Relaxed structures: P6/mmm NdGa2(10-11) on P-6m2 WC(10-11)

1 cell of NdGa2(10-11) on 2 of WC(10-11), with [1-210] along [11-2-3]; the film is strained by −3.5% and −4.5% in the plane and +3.2% along its normal. The learned potential PET-MAD placed the film on the substrate, for up to three pairs of terminations. DFT then relaxed up to 6 Å on each side of the interface, with the rest of the substrate held and the rest of the film rigid, and the same atoms of each slab alone.

The interface (14 C, 10 Ga, 5 Nd and 14 W atoms), relaxed in r2SCAN+rVV10:
43
Lattice="-1.4525 3.7887 0 -4.3574 -3.7887 0 0 0 40.32" pbc="T T F"
C -4.36 -0.844 7.11
C -1.455 -0.844 7.11
W -2.903 -2.392 7.396
W -1.45 1.397 7.396
C -4.358 -2.931 8.953
C -2.905 0.858 8.953
W -4.358 -0.765 9.245
W -1.453 -0.765 9.245
C -2.906 -1.276 10.848
C -1.454 2.512 10.848
W -4.357 -2.887 11.152
W -2.905 0.901 11.152
C -4.357 0.393 12.731
C -1.452 0.393 12.731
W -2.905 -1.223 13.044
W -1.453 2.566 13.044
C -4.359 -1.729 14.618
C -2.904 2.059 14.615
W -4.362 0.448 14.919
W -1.452 0.446 14.917
C -2.907 -0.05 16.472
C -1.45 3.724 16.512
W -4.365 -1.685 16.82
W -2.904 2.123 16.816
C -1.443 1.586 18.342
C -2.929 -2.14 18.427
W -2.955 0.023 18.564
W -5.783 -0.026 18.706
Ga -1.615 1.201 20.509
Nd -2.928 -1.6 21.096
Ga -1.512 3.391 21.564
Ga -4.383 0.13 23.425
Nd -1.501 1.221 23.892
Ga -2.979 -1.504 24.448
Ga -1.449 -0.934 26.218
Nd -4.415 0.128 26.767
Ga -1.568 1.189 27.313
Ga -4.39 -2.022 29.15
Nd -1.566 -0.972 29.637
Ga -4.566 0.079 30.364
Ga -2.837 0.718 32.015
Nd -4.343 -1.996 32.736
Ga -1.275 -0.861 33.006

The strained slab of P6/mmm NdGa2(10-11) alone (10 Ga and 5 Nd atoms), relaxed in r2SCAN+rVV10:
15
Lattice="-1.4525 3.7887 0 -4.3574 -3.7887 0 0 0 25.6" pbc="T T F"
Ga -1.906 1.085 6.706
Nd -3.162 -1.556 7.059
Ga -1.738 3.316 7.621
Ga -4.466 0.133 9.367
Nd -1.614 1.196 9.966
Ga -3.149 -1.54 10.504
Ga -1.576 -0.954 12.256
Nd -4.541 0.108 12.805
Ga -1.694 1.169 13.351
Ga -4.516 -2.042 15.188
Nd -1.692 -0.992 15.675
Ga -4.692 0.059 16.402
Ga -2.964 0.698 18.053
Nd -4.469 -2.016 18.773
Ga -1.401 -0.881 19.044
